Relaxed point defects in Tl2Te2Sr (R-3m)

Each is one defect in a periodic cell, named by the atoms that it adds and removes. Nearby atoms may have rearranged, and its site needn't be the most stable one. Unless it was free, the lattice is the bulk crystal's, which may come from another functional.

One Te vacancy (Sr10Te19Tl20, charge +2), relaxed in r2SCAN:
49
Lattice="4.7463 5.4806 9.5842 11.8658 -4.1104 0 7.1195 6.8507 -9.5842" pbc="T T T"
Te 14.251 5.498 -7.663
Te 9.491 5.474 -7.642
Tl 9.457 8.224 -5.96
Tl 7.127 4.106 -5.89
Tl 11.886 4.118 -5.938
Tl 16.609 4.118 -5.929
Tl 11.727 6.866 -3.752
Tl 4.716 2.76 -3.681
Tl 9.524 2.783 -3.686
Tl 7.112 6.852 -3.693
Tl 16.624 6.862 -3.701
Tl 14.239 2.828 -3.614
Te 7.119 1.261 -2.055
Te 11.922 9.644 -2.067
Te 11.887 1.381 -1.965
Te 14.146 5.541 -2.017
Te 2.387 1.377 -1.93
Te 16.647 1.411 -1.877
Te 18.964 5.415 -1.835
Te 9.423 5.512 -1.85
Sr 7.104 3.878 -0.163
Sr 16.397 4.213 -0.128
Sr 9.695 8.328 -0.146
Sr 0.037 0 0.002
Sr 4.74 -0.022 -0.008
Sr 9.506 -0.006 -0.019
Sr 14.24 0.006 -0.008
Sr 11.829 4.106 0.003
Sr 18.985 8.227 0.009
Sr 14.253 8.267 -0.018
Te 11.858 -1.369 1.911
Te 4.77 2.785 1.932
Te 9.447 2.795 1.944
Te 16.625 6.817 1.919
Te 21.34 6.808 1.931
Te 11.849 6.865 1.92
Te 14.275 2.748 1.955
Tl 11.844 1.337 3.621
Tl 7.102 1.358 3.703
Tl 14.25 5.489 3.705
Tl 18.983 5.83 3.825
Tl 16.293 1.159 3.889
Tl 9.877 5.315 3.871
Tl 7.213 4.189 5.841
Tl 11.984 3.94 5.936
Tl 16.649 4.105 5.907
Tl 14.082 -0.077 5.973
Te 9.515 2.733 7.6
Te 14.269 2.688 7.64

One Te vacancy (Sr10Te19Tl20, charge -2), relaxed in r2SCAN:
49
Lattice="4.7463 5.4806 9.5842 11.8658 -4.1104 0 7.1195 6.8507 -9.5842" pbc="T T T"
Sr 18.96 2.724 -9.466
Te 9.492 5.454 -7.552
Te 14.257 5.514 -7.577
Tl 9.527 8.219 -5.865
Tl 7.117 3.998 -5.797
Tl 11.958 4.137 -5.743
Tl 16.544 4.196 -5.736
Tl 14.285 1.944 -4.183
Tl 4.357 2.808 -3.854
Tl 9.527 2.718 -3.596
Tl 7.097 6.85 -3.628
Tl 11.899 6.904 -3.606
Tl 16.573 6.934 -3.574
Te 7.142 1.302 -1.929
Te 11.907 1.389 -1.903
Te 16.635 1.39 -1.868
Te 9.491 5.51 -1.864
Te 14.23 5.537 -1.908
Te 18.989 5.498 -1.876
Te 2.348 1.352 -1.797
Te 11.85 9.613 -1.846
Sr 7.118 4.005 -0.067
Sr 9.532 -0.021 -0.013
Sr 11.894 4.115 0.028
Sr 16.556 4.173 -0.018
Sr 4.76 0.011 0.075
Sr 14.254 0.021 0.058
Sr 14.221 8.21 0.084
Sr 18.998 8.218 0.121
Sr 9.472 8.272 0.052
Te 9.528 2.707 1.918
Te 11.88 -1.384 1.996
Te 4.752 2.737 1.992
Te 14.282 2.753 1.984
Te 11.797 6.836 1.981
Te 16.605 6.844 2.063
Te 21.333 6.844 2.111
Tl 17.452 1.873 2.784
Tl 8.576 5.987 2.793
Tl 18.952 4.861 3.241
Tl 7.165 1.449 3.69
Tl 11.85 1.377 3.681
Tl 14.181 5.436 3.756
Tl 16.884 4.174 5.763
Tl 14.306 0.083 5.906
Tl 7.15 4.221 5.907
Tl 11.837 4.06 5.964
Te 14.218 2.686 7.743
Te 9.512 2.738 7.795

One Te vacancy (Sr10Te19Tl20, charge +1, atomic moments summing to 0.2 μB), relaxed in r2SCAN:
49
Lattice="4.7463 5.4806 9.5842 11.8658 -4.1104 0 7.1195 6.8507 -9.5842" pbc="T T T"
Te 14.248 5.494 -7.659
Te 9.497 5.477 -7.648
Tl 7.134 4.12 -5.897
Tl 11.893 4.115 -5.929
Tl 16.605 4.114 -5.91
Tl 9.481 8.219 -5.93
Tl 14.237 2.661 -3.701
Tl 4.739 2.788 -3.659
Tl 9.513 2.787 -3.665
Tl 11.796 6.846 -3.699
Tl 16.621 6.842 -3.662
Tl 7.108 6.866 -3.663
Te 7.12 1.331 -1.982
Te 14.194 5.47 -1.987
Te 11.909 9.612 -1.994
Te 2.381 1.379 -1.945
Te 11.862 1.375 -1.929
Te 16.648 1.401 -1.85
Te 18.978 5.439 -1.855
Te 9.449 5.515 -1.85
Sr 7.117 3.978 -0.066
Sr 16.481 4.177 -0.055
Sr 9.616 8.303 -0.07
Sr 0.017 0.011 -0.003
Sr 4.738 -0.009 -0.004
Sr 9.502 -0.008 -0.006
Sr 14.231 0.001 0.01
Sr 11.847 4.106 0.013
Sr 14.251 8.23 -0.011
Sr 18.991 8.226 0.009
Te 11.859 -1.37 1.934
Te 4.761 2.768 1.942
Te 16.62 6.831 1.935
Te 21.352 6.837 1.946
Te 11.853 6.866 1.931
Te 14.25 2.745 1.966
Te 9.468 2.772 1.961
Tl 18.985 5.371 3.567
Tl 9.524 5.502 3.649
Tl 11.84 1.341 3.67
Tl 7.11 1.353 3.699
Tl 16.596 1.36 3.672
Tl 14.235 5.492 3.7
Tl 14.219 0.003 5.903
Tl 7.183 4.146 5.876
Tl 11.853 4.073 5.871
Tl 16.613 4.122 5.914
Te 9.504 2.732 7.637
Te 14.237 2.726 7.63

One Te vacancy (Sr10Te19Tl20, charge -1, atomic moments summing to 0.3 μB), relaxed in r2SCAN:
49
Lattice="4.7463 5.4806 9.5842 11.8658 -4.1104 0 7.1195 6.8507 -9.5842" pbc="T T T"
Sr 18.964 2.728 -9.469
Te 9.503 5.463 -7.552
Te 14.261 5.522 -7.594
Tl 9.525 8.25 -5.875
Tl 7.118 4.042 -5.814
Tl 11.948 4.138 -5.792
Tl 16.559 4.183 -5.767
Tl 14.263 1.964 -4.13
Tl 4.559 2.707 -3.724
Tl 9.531 2.741 -3.621
Tl 7.113 6.862 -3.644
Tl 11.884 6.907 -3.632
Tl 16.583 6.935 -3.592
Te 14.224 5.53 -1.953
Te 7.125 1.319 -1.946
Te 11.9 1.37 -1.916
Te 16.627 1.382 -1.901
Te 9.496 5.516 -1.878
Te 18.992 5.499 -1.893
Te 11.86 9.615 -1.86
Te 2.349 1.363 -1.797
Sr 7.116 4.032 -0.093
Sr 16.537 4.176 -0.068
Sr 9.517 0.005 0
Sr 11.907 4.125 0.012
Sr 9.49 8.272 0.015
Sr 4.752 0.022 0.082
Sr 14.253 0.027 0.059
Sr 14.219 8.2 0.073
Sr 18.997 8.215 0.108
Te 9.509 2.772 1.923
Te 11.857 -1.365 1.995
Te 4.777 2.788 1.984
Te 14.306 2.763 1.987
Te 11.781 6.84 1.986
Te 16.61 6.827 2.04
Te 21.326 6.831 2.085
Tl 17.38 1.809 2.934
Tl 8.68 5.903 2.931
Tl 18.957 4.847 3.201
Tl 7.164 1.445 3.698
Tl 11.852 1.392 3.678
Tl 14.18 5.464 3.744
Tl 14.312 0.082 5.896
Tl 11.808 4.063 5.935
Tl 16.69 4.069 5.889
Tl 7.161 4.182 5.949
Te 14.221 2.71 7.736
Te 9.511 2.745 7.792

One Te vacancy (Sr10Te19Tl20, charge -3, atomic moments summing to 0.3 μB), relaxed in r2SCAN:
49
Lattice="4.7463 5.4806 9.5842 11.8658 -4.1104 0 7.1195 6.8507 -9.5842" pbc="T T T"
Sr 7.106 6.846 -9.452
Te 14.286 5.521 -7.614
Te 9.525 5.49 -7.536
Tl 7.143 4.012 -5.82
Tl 9.441 8.228 -5.782
Tl 12.061 4.152 -5.702
Tl 16.495 4.171 -5.7
Tl 14.249 1.748 -4.379
Tl 4.412 2.739 -3.898
Tl 9.524 2.745 -3.593
Tl 7.055 6.876 -3.587
Tl 11.917 6.928 -3.568
Tl 16.642 6.879 -3.528
Te 11.917 1.377 -1.95
Te 7.144 1.337 -1.911
Te 16.592 1.395 -1.866
Te 9.478 5.515 -1.856
Te 14.262 5.529 -1.888
Te 2.367 1.36 -1.776
Te 18.964 5.447 -1.824
Te 11.86 9.64 -1.837
Sr 9.552 0.007 -0.039
Sr 7.056 4.042 -0.026
Sr 11.899 4.139 0.017
Sr 4.769 0.008 0.077
Sr 14.237 0.037 0.058
Sr 16.591 4.12 0.072
Sr 14.274 8.244 0.062
Sr 19.023 8.197 0.075
Sr 9.498 8.259 0.099
Te 9.508 2.733 1.88
Te 11.938 6.874 1.948
Te 11.858 -1.358 2.005
Te 4.714 2.711 2.023
Te 14.213 2.752 2.011
Te 16.653 6.895 2.068
Te 21.364 6.884 2.103
Tl 8.181 6.053 2.634
Tl 18.954 4.693 3.058
Tl 17.04 1.57 3.383
Tl 11.787 1.383 3.729
Tl 7.227 1.453 3.695
Tl 14.203 5.509 3.733
Tl 14.762 0.386 5.544
Tl 16.872 4.058 5.723
Tl 7.087 4.251 5.898
Tl 11.893 4.088 5.959
Te 14.237 2.7 7.742
Te 9.558 2.767 7.758

One Tl vacancy (Sr10Te20Tl19, charge -1), relaxed in r2SCAN:
49
Lattice="4.7463 5.4806 9.5842 11.8658 -4.1104 0 7.1195 6.8507 -9.5842" pbc="T T T"
Te 9.5 5.482 -7.666
Te 14.251 5.471 -7.642
Tl 11.877 4.09 -5.909
Tl 16.646 4.071 -5.851
Tl 7.119 4.164 -5.85
Tl 9.471 8.202 -5.857
Tl 4.727 2.796 -3.657
Tl 9.502 2.798 -3.653
Tl 11.823 6.807 -3.655
Tl 16.669 6.836 -3.662
Tl 14.27 2.701 -3.647
Te 18.991 5.517 -1.956
Te 2.358 1.35 -1.94
Te 11.856 1.349 -1.934
Te 16.573 1.337 -1.943
Te 7.114 1.362 -1.943
Te 9.535 5.451 -1.934
Te 14.252 5.483 -1.945
Te 11.867 9.586 -1.949
Sr 7.119 4.14 -0.06
Sr 16.644 4.09 -0.074
Sr 9.464 8.204 -0.067
Sr 4.748 0.006 0.002
Sr 9.487 0.007 0.005
Sr 14.244 0.001 -0.006
Sr 11.866 4.118 -0.007
Sr 14.236 8.221 -0.009
Sr 18.984 8.207 -0.024
Sr 11.859 12.324 0
Te 11.853 -1.369 1.931
Te 4.743 2.739 1.943
Te 9.483 2.748 1.937
Te 14.255 2.756 1.936
Te 16.606 6.839 1.919
Te 21.353 6.839 1.913
Te 7.12 6.853 1.927
Te 11.862 6.89 1.947
Tl 7.118 1.345 3.698
Tl 11.867 1.37 3.658
Tl 16.601 1.361 3.681
Tl 9.491 5.5 3.675
Tl 14.239 5.502 3.68
Tl 18.995 5.479 3.656
Tl 14.183 -0.008 5.924
Tl 7.111 4.109 5.897
Tl 11.863 4.118 5.902
Tl 16.613 4.12 5.9
Te 9.487 2.756 7.64
Te 14.246 2.756 7.645

One interstitial Te atom (Sr10Te21Tl20, charge -2), loosely relaxed in r2SCAN:
51
Lattice="4.7463 5.4806 9.5842 11.8658 -4.1104 0 7.1195 6.8507 -9.5842" pbc="T T T"
Te 9.428 5.468 -7.891
Te 14.182 5.569 -7.771
Tl 16.705 4.263 -6.106
Tl 11.821 4.216 -6.001
Tl 7.177 4.242 -5.936
Tl 10.552 7.764 -5.87
Tl 14.296 2.839 -3.783
Tl 4.703 2.86 -3.786
Tl 9.52 2.851 -3.814
Tl 7.245 7.279 -3.803
Tl 16.656 6.686 -3.562
Tl 12.403 6.676 -3.517
Te 7.051 1.476 -2.175
Tl 21.357 6.755 -2.224
Te 2.337 1.387 -2.089
Te 11.855 1.484 -2.103
Te 9.607 5.63 -2.119
Te 16.514 1.423 -2.022
Te 12.254 9.346 -1.942
Te 14.444 5.27 -1.664
Te 18.61 5.297 -1.527
Sr 7.127 4.286 -0.276
Sr 4.724 0.038 -0.196
Sr 9.364 0.194 -0.21
Sr 14.143 0.019 -0.111
Sr 11.823 4.156 -0.049
Sr 9.545 8.237 0.021
Sr 19.03 8.256 -0.022
Sr 14.415 8.111 0.052
Sr 16.527 3.878 0.381
Te 11.61 -1.306 1.487
Te 4.829 2.844 1.582
Te 9.343 2.925 1.672
Te 11.905 6.898 1.945
Te 21.398 6.908 1.908
Te 13.999 2.681 2.015
Te 7.228 6.835 1.98
Te 16.684 6.854 2.054
Tl 7.134 1.519 3.469
Tl 11.562 1.256 3.597
Tl 9.492 5.474 3.647
Tl 19.08 5.457 3.647
Tl 14.186 5.477 3.699
Tl 16.098 0.973 3.913
Te 13.628 -0.877 4.679
Tl 11.8 4.106 5.707
Tl 16.621 4.187 5.726
Tl 7.166 4.094 5.812
Te 14.175 3.084 7.425
Te 9.567 2.705 7.589
Sr 16.549 1.388 9.394

One interstitial Te atom (Sr10Te21Tl20, charge -1, atomic moments summing to 0.6 μB), relaxed in r2SCAN:
51
Lattice="4.7463 5.4806 9.5842 11.8658 -4.1104 0 7.1195 6.8507 -9.5842" pbc="T T T"
Te 9.462 5.486 -7.841
Te 14.169 5.609 -7.743
Tl 16.678 4.246 -6.11
Tl 11.858 4.226 -5.955
Tl 7.173 4.222 -5.938
Tl 10.614 7.708 -5.896
Tl 14.29 2.846 -3.753
Tl 4.686 2.892 -3.777
Tl 9.538 2.865 -3.813
Tl 7.166 7.117 -3.743
Tl 16.755 6.678 -3.576
Tl 12.364 6.725 -3.427
Tl 21.386 6.761 -2.91
Te 7.046 1.503 -2.18
Te 2.346 1.392 -2.079
Te 11.849 1.456 -2.097
Te 9.613 5.599 -2.076
Te 16.531 1.45 -1.977
Te 12.091 9.409 -1.802
Te 14.513 5.311 -1.675
Te 18.865 5.38 -1.562
Sr 4.725 0.02 -0.214
Sr 9.307 0.26 -0.208
Sr 7.147 4.297 -0.233
Sr 14.163 0.032 -0.112
Sr 11.878 4.149 -0.056
Sr 18.99 8.291 0.034
Sr 14.396 8.127 0.076
Sr 9.536 8.169 0.111
Sr 16.638 3.97 0.331
Te 11.556 -1.286 1.415
Te 4.857 2.81 1.559
Te 9.389 2.939 1.714
Te 21.391 6.897 1.887
Te 14.098 2.716 1.99
Te 11.925 6.861 1.993
Te 7.178 6.792 2.078
Te 16.678 6.882 2.083
Tl 7.148 1.526 3.501
Tl 11.601 1.549 3.66
Tl 9.509 5.477 3.722
Tl 14.215 5.487 3.736
Tl 19.064 5.481 3.672
Tl 16.023 0.878 3.804
Te 13.262 -1.153 4.086
Tl 11.852 4.145 5.838
Tl 16.578 4.113 5.784
Tl 7.078 4.087 5.865
Te 9.53 2.7 7.576
Te 14.169 2.979 7.64
Sr 16.594 1.362 9.433

One interstitial Sr atom (Sr11Te20Tl20, charge +2), relaxed in r2SCAN:
51
Lattice="4.7463 5.4806 9.5842 11.8658 -4.1104 0 7.1195 6.8507 -9.5842" pbc="T T T"
Te 14.123 5.528 -7.811
Te 9.455 5.522 -7.733
Sr 16.622 4.074 -6.569
Tl 7.11 4.005 -6.07
Tl 11.747 4.178 -6.01
Tl 9.557 8.274 -6.03
Tl 13.841 2.537 -3.899
Tl 7.494 6.575 -3.881
Tl 4.747 2.747 -3.824
Tl 9.455 2.677 -3.807
Tl 11.946 6.846 -3.793
Tl 16.588 7.338 -3.85
Tl 16.618 4.147 -3.447
Te 2.371 1.413 -2.106
Te 7.077 1.404 -2.061
Te 11.881 9.541 -2.064
Te 11.811 1.338 -2.002
Te 16.665 1.414 -1.998
Te 9.602 5.38 -2.026
Te 18.966 5.425 -1.968
Te 14.287 5.451 -1.935
Sr 9.423 0.034 -0.159
Sr 14.281 0.031 -0.138
Sr 4.681 0.105 -0.102
Sr 7.166 4.1 -0.072
Sr 9.53 8.112 -0.129
Sr 18.901 8.19 -0.146
Sr 11.91 4.046 -0.018
Sr 14.244 8.235 -0.042
Sr 16.641 4.107 0.179
Te 11.953 -1.326 1.725
Te 21.348 6.714 1.707
Te 4.743 2.797 1.844
Te 11.889 6.818 1.838
Te 9.502 2.709 1.874
Te 14.25 2.701 1.913
Te 7.176 6.799 1.901
Te 16.619 6.89 1.938
Tl 7.06 1.436 3.53
Tl 11.925 1.364 3.571
Tl 16.642 1.359 3.63
Tl 9.54 5.43 3.627
Tl 19.005 5.38 3.568
Tl 14.228 5.459 3.611
Tl 14.256 0.003 5.813
Tl 7.096 4.146 5.792
Tl 11.882 4.131 5.827
Tl 16.552 4.078 5.801
Te 14.208 2.711 7.579
Te 9.458 2.849 7.615
Sr 4.798 5.444 9.357

One interstitial Sr atom (Sr11Te20Tl20, charge +1, atomic moments summing to 0.4 μB), loosely relaxed in r2SCAN:
51
Lattice="4.7463 5.4806 9.5842 11.8658 -4.1104 0 7.1195 6.8507 -9.5842" pbc="T T T"
Te 14.127 5.525 -7.825
Te 9.442 5.519 -7.735
Sr 16.601 4.107 -6.424
Tl 7.084 4 -6.034
Tl 11.741 4.202 -6.035
Tl 9.549 8.283 -5.992
Tl 13.83 2.596 -3.978
Tl 7.421 6.594 -3.874
Tl 16.62 7.261 -3.899
Tl 4.738 2.699 -3.791
Tl 9.469 2.694 -3.783
Tl 11.882 6.847 -3.77
Tl 16.586 4.099 -3.223
Te 2.344 1.373 -2.081
Te 7.1 1.363 -2.054
Te 11.906 9.579 -2.061
Te 16.663 1.215 -2.023
Te 11.834 1.345 -2.008
Te 9.547 5.397 -2.001
Te 14.129 5.521 -1.979
Te 19.124 5.524 -2.034
Sr 18.947 8.203 -0.161
Sr 9.448 0.034 -0.149
Sr 14.278 0.007 -0.138
Sr 4.678 0.074 -0.112
Sr 7.156 4.072 -0.072
Sr 9.542 8.159 -0.136
Sr 14.242 8.238 -0.064
Sr 11.88 4.059 -0.031
Sr 16.656 4.117 0.071
Te 11.932 -1.333 1.742
Te 4.741 2.771 1.848
Te 7.176 6.811 1.849
Te 11.895 6.826 1.839
Te 21.357 6.756 1.75
Te 9.502 2.687 1.889
Te 14.265 2.72 1.864
Te 16.635 6.885 1.898
Tl 7.038 1.402 3.561
Tl 11.972 1.358 3.578
Tl 16.634 1.364 3.609
Tl 19.029 5.367 3.571
Tl 9.528 5.453 3.603
Tl 14.255 5.472 3.589
Tl 14.297 0.034 5.824
Tl 7.114 4.131 5.788
Tl 11.883 4.131 5.806
Tl 16.572 4.095 5.796
Te 9.48 2.815 7.591
Te 14.236 2.759 7.563
Sr 4.771 5.452 9.391

One interstitial Tl atom (Sr10Te20Tl21, charge +3), loosely relaxed in r2SCAN:
51
Lattice="4.7463 5.4806 9.5842 11.8658 -4.1104 0 7.1195 6.8507 -9.5842" pbc="T T T"
Tl 16.593 4.077 -7.915
Te 9.582 5.476 -7.657
Te 14.183 5.463 -7.57
Tl 7.245 3.99 -5.97
Tl 11.756 3.957 -5.879
Tl 9.664 8.199 -5.905
Tl 16.724 4.11 -4.356
Tl 13.977 2.564 -3.76
Tl 4.725 2.81 -3.821
Tl 7.5 6.576 -3.806
Tl 11.985 6.799 -3.793
Tl 16.572 7.245 -3.785
Tl 9.475 2.643 -3.736
Te 2.365 1.404 -2.057
Te 16.647 1.421 -2.097
Te 14.326 5.433 -2.09
Te 18.937 5.411 -2.126
Te 11.885 9.567 -2.062
Te 7.073 1.425 -2.024
Te 9.622 5.385 -2
Te 11.811 1.325 -1.947
Sr 9.499 8.18 -0.184
Sr 14.282 0.016 -0.14
Sr 4.727 0.084 -0.087
Sr 9.415 0.247 -0.051
Sr 7.136 4.171 -0.078
Sr 18.729 8.039 -0.124
Sr 14.224 8.191 -0.082
Sr 11.951 4.105 -0.042
Sr 16.62 4.063 -0.038
Te 4.743 2.778 1.848
Te 11.857 6.882 1.825
Te 14.247 2.676 1.877
Te 9.501 2.847 1.911
Te 16.517 6.783 1.913
Te 7.183 6.884 1.867
Te 11.873 -1.362 2.006
Te 21.291 6.781 2.001
Tl 16.658 1.391 3.604
Tl 7.122 1.551 3.621
Tl 14.144 5.418 3.602
Tl 11.861 1.527 3.66
Tl 18.774 5.35 3.695
Tl 9.534 5.553 3.658
Tl 7.105 4.187 5.804
Tl 14.25 0.082 5.9
Tl 16.435 4.037 5.974
Tl 11.92 4.126 5.989
Te 9.453 2.847 7.633
Te 14.204 2.708 8.008
Sr 4.971 5.345 9.475

One interstitial Tl atom (Sr10Te20Tl21, charge +1), relaxed in r2SCAN:
51
Lattice="4.7463 5.4806 9.5842 11.8658 -4.1104 0 7.1195 6.8507 -9.5842" pbc="T T T"
Te 9.509 5.476 -7.699
Te 14.194 5.545 -7.69
Tl 16.41 4.025 -6.082
Tl 9.681 8.115 -6.063
Tl 7.155 4.12 -5.895
Tl 11.855 4.125 -5.908
Tl 18.964 5.433 -4.804
Tl 9.518 2.735 -3.712
Tl 14.23 2.738 -3.7
Tl 4.733 2.761 -3.729
Tl 11.881 6.837 -3.678
Tl 7.15 6.657 -3.484
Tl 16.447 6.955 -3.516
Te 2.38 1.361 -2.007
Te 7.098 1.386 -2.013
Te 11.887 1.406 -1.975
Te 16.6 1.369 -1.923
Te 9.554 5.441 -1.905
Te 14.207 5.459 -1.91
Te 11.901 9.524 -1.906
Te 19.012 5.468 -1.613
Sr 4.733 0.043 -0.06
Sr 14.26 0 -0.068
Sr 9.447 0.057 -0.094
Sr 7.126 4.112 -0.031
Sr 11.876 4.096 0.044
Sr 16.596 4.105 0.073
Sr 9.542 8.159 0.088
Sr 14.246 8.179 0.055
Sr 18.979 8.256 0.067
Te 11.842 -1.358 1.604
Te 14.258 2.73 1.935
Te 4.785 2.754 1.911
Te 9.451 2.762 1.918
Te 21.383 6.828 1.937
Te 7.106 6.809 1.974
Te 11.89 6.835 2.015
Te 16.606 6.86 2.005
Tl 11.854 1.526 3.505
Tl 7.121 1.377 3.679
Tl 16.628 1.364 3.707
Tl 9.473 5.477 3.712
Tl 14.256 5.457 3.728
Tl 18.992 5.452 3.68
Tl 7.126 4.092 5.908
Tl 11.831 4.099 5.894
Tl 16.608 4.133 5.897
Tl 14.398 0.068 6.067
Te 14.214 2.758 7.637
Te 9.475 2.742 7.701
Sr 4.753 5.441 9.51

Te in place of one Sr atom (Sr9Te21Tl20, charge -2), relaxed in r2SCAN:
50
Lattice="4.7463 5.4806 9.5842 11.8658 -4.1104 0 7.1195 6.8507 -9.5842" pbc="T T T"
Te 9.6 5.464 -7.699
Te 14.184 5.581 -7.723
Te 16.694 0.681 -6.602
Tl 16.699 4.081 -6.221
Tl 11.879 4.166 -5.952
Tl 9.501 8.18 -5.971
Tl 7.677 3.878 -5.764
Tl 14.327 2.69 -3.763
Tl 11.859 6.839 -3.772
Tl 16.637 6.793 -3.795
Tl 4.876 2.783 -3.719
Tl 7.129 6.826 -3.726
Tl 9.724 2.775 -3.507
Te 2.488 1.478 -2.073
Te 11.877 9.476 -2.137
Te 14.278 5.459 -2.008
Te 18.985 5.495 -1.981
Te 11.993 1.308 -1.859
Te 7.236 1.391 -1.923
Te 16.683 1.382 -1.918
Te 9.542 5.571 -1.872
Sr 4.707 0.047 -0.102
Sr 16.641 4.128 -0.06
Sr 14.193 8.28 -0.12
Sr 18.782 8.329 -0.144
Sr 14.313 -0.033 0.014
Sr 7.182 4.127 -0.015
Sr 11.919 4.116 -0.027
Sr 9.581 -0.039 0.059
Sr 9.57 8.501 0.101
Te 21.837 7.8 0.686
Te 16.588 6.869 1.821
Te 4.803 2.75 1.915
Te 9.53 2.783 1.921
Te 14.303 2.807 1.91
Te 11.943 6.829 1.864
Te 7.122 6.855 1.885
Te 12.004 -1.106 2.069
Tl 16.624 1.386 3.623
Tl 7.124 1.396 3.681
Tl 11.943 1.482 3.734
Tl 9.524 5.528 3.658
Tl 14.29 5.513 3.673
Tl 18.557 5.282 3.812
Tl 7.012 4.227 5.85
Tl 14.26 0.005 5.879
Tl 11.876 4.188 5.865
Tl 16.529 4.01 6.044
Te 9.398 2.788 7.468
Te 14.099 2.798 7.613

Te in place of one Tl atom (Sr10Te21Tl19, charge +1), relaxed in r2SCAN:
50
Lattice="4.7463 5.4806 9.5842 11.8658 -4.1104 0 7.1195 6.8507 -9.5842" pbc="T T T"
Te 9.465 5.499 -7.694
Te 14.245 5.503 -7.59
Tl 11.768 4.143 -5.952
Tl 7.124 4.175 -5.858
Tl 9.434 8.186 -5.867
Tl 16.657 4.046 -5.835
Tl 4.741 2.593 -3.773
Tl 9.499 2.554 -3.767
Tl 14.049 2.83 -3.802
Tl 16.463 6.946 -3.785
Tl 12.034 6.956 -3.816
Te 7.143 6.844 -2.492
Te 16.431 1.322 -2.091
Te 9.687 5.391 -2.121
Te 18.978 5.658 -2.085
Te 14.237 5.473 -1.952
Te 11.852 9.582 -1.966
Te 2.383 1.383 -1.941
Te 7.114 1.381 -1.943
Te 11.877 1.364 -1.92
Sr 4.75 0.006 0.004
Sr 9.475 -0.017 -0.011
Sr 7.116 4.132 -0.025
Sr 16.616 4.114 0.002
Sr 9.507 8.222 -0.005
Sr 14.227 8.22 -0.008
Sr 14.179 -0.049 0.062
Sr 11.947 4.09 0.056
Sr 18.982 8.285 0.086
Te 11.831 -1.38 1.944
Te 14.284 2.711 1.936
Te 4.745 2.768 1.927
Te 9.496 2.759 1.865
Te 16.601 6.838 1.931
Te 21.352 6.827 1.916
Te 7.144 6.859 1.903
Te 11.854 6.87 1.943
Tl 7.137 1.448 3.592
Tl 9.507 5.429 3.638
Tl 14.231 5.423 3.643
Tl 11.855 1.353 3.663
Tl 16.706 1.385 3.663
Tl 18.995 5.482 3.676
Tl 14.375 0.091 5.789
Tl 7.147 4.111 5.928
Tl 11.853 4.102 5.905
Tl 16.611 4.112 5.913
Te 14.217 2.718 7.634
Te 9.508 2.714 7.66
Sr 16.59 1.366 9.56

Sr in place of one Te atom (Sr11Te19Tl20, charge +2), loosely relaxed in r2SCAN:
50
Lattice="4.7463 5.4806 9.5842 11.8658 -4.1104 0 7.1195 6.8507 -9.5842" pbc="T T T"
Te 9.525 5.507 -7.714
Te 14.239 5.497 -7.725
Tl 7.193 4.188 -5.967
Tl 11.893 4.164 -5.958
Tl 16.644 4.15 -5.983
Tl 9.489 8.212 -5.963
Tl 9.511 2.817 -3.73
Tl 14.247 2.819 -3.654
Tl 4.962 2.908 -3.689
Tl 11.801 6.827 -3.698
Tl 16.601 6.786 -3.676
Tl 7.12 6.909 -3.694
Te 2.406 1.37 -2.143
Te 7.154 1.373 -2.006
Te 11.849 1.385 -1.995
Te 11.891 9.58 -1.993
Te 16.653 1.422 -1.906
Te 9.443 5.518 -1.9
Te 14.202 5.481 -1.927
Te 18.945 5.426 -1.819
Sr 4.756 -0.019 -0.106
Sr 14.231 -0.002 -0.1
Sr 7.115 4.044 -0.052
Sr 9.519 -0.007 -0.026
Sr 11.808 4.107 -0.024
Sr 16.506 4.14 0.014
Sr 14.252 8.242 -0.019
Sr 18.992 8.23 -0.019
Sr 9.568 8.262 -0.038
Te 4.721 2.702 1.834
Te 11.906 -1.379 1.857
Te 9.457 2.722 1.926
Te 14.164 2.716 1.904
Te 11.884 6.874 1.908
Te 16.614 6.879 1.923
Te 21.418 6.906 1.867
Tl 16.135 1.073 3.64
Tl 7.067 1.286 3.624
Tl 11.809 1.291 3.645
Tl 14.214 5.486 3.643
Tl 19.054 5.987 3.621
Tl 9.96 5.222 3.685
Sr 7.107 6.84 4.093
Tl 7.169 3.866 5.865
Tl 11.936 4.026 5.932
Tl 16.429 4.233 5.9
Tl 14.121 -0.067 5.962
Te 9.5 2.696 7.592
Te 14.272 2.725 7.628
Sr 4.818 5.495 9.505

Sr in place of one Te atom (Sr11Te19Tl20, charge +4), loosely relaxed in r2SCAN:
50
Lattice="4.7463 5.4806 9.5842 11.8658 -4.1104 0 7.1195 6.8507 -9.5842" pbc="T T T"
Te 9.486 5.479 -7.706
Te 14.254 5.509 -7.711
Tl 16.642 4.135 -5.985
Tl 11.894 4.156 -5.983
Tl 9.449 8.215 -6.011
Tl 7.188 4.152 -5.942
Tl 9.538 2.832 -3.758
Tl 11.715 6.843 -3.791
Tl 16.619 6.804 -3.753
Tl 14.246 2.849 -3.669
Tl 7.153 6.885 -3.745
Tl 4.97 2.929 -3.634
Te 7.136 1.268 -2.107
Te 14.142 5.503 -2.066
Te 11.927 9.624 -2.074
Te 2.384 1.376 -1.958
Te 11.874 1.412 -2.004
Te 16.677 1.433 -1.917
Te 19.004 5.441 -1.892
Te 9.428 5.509 -1.89
Sr 7.126 3.884 -0.199
Sr 16.409 4.233 -0.177
Sr 9.692 8.299 -0.178
Sr 14.241 0.031 -0.053
Sr 4.758 -0.034 -0.049
Sr 9.514 0.019 -0.024
Sr 11.813 4.115 -0.024
Sr 14.252 8.237 -0.023
Sr 18.993 8.217 -0.002
Te 11.873 -1.362 1.848
Te 4.761 2.781 1.876
Te 9.443 2.81 1.946
Te 14.273 2.751 1.919
Te 16.64 6.815 1.907
Te 21.344 6.804 1.901
Te 11.862 6.852 1.918
Tl 7.076 1.292 3.643
Tl 11.828 1.298 3.597
Tl 16.129 1.061 3.743
Tl 14.238 5.499 3.671
Tl 19.001 6.012 3.73
Tl 10.001 5.246 3.776
Sr 7.1 6.848 4.477
Tl 14.095 -0.086 5.93
Tl 7.24 3.831 5.892
Tl 11.943 3.934 5.885
Tl 16.402 4.278 5.981
Te 9.517 2.679 7.589
Te 14.218 2.728 7.586
Sr 4.762 5.488 9.557
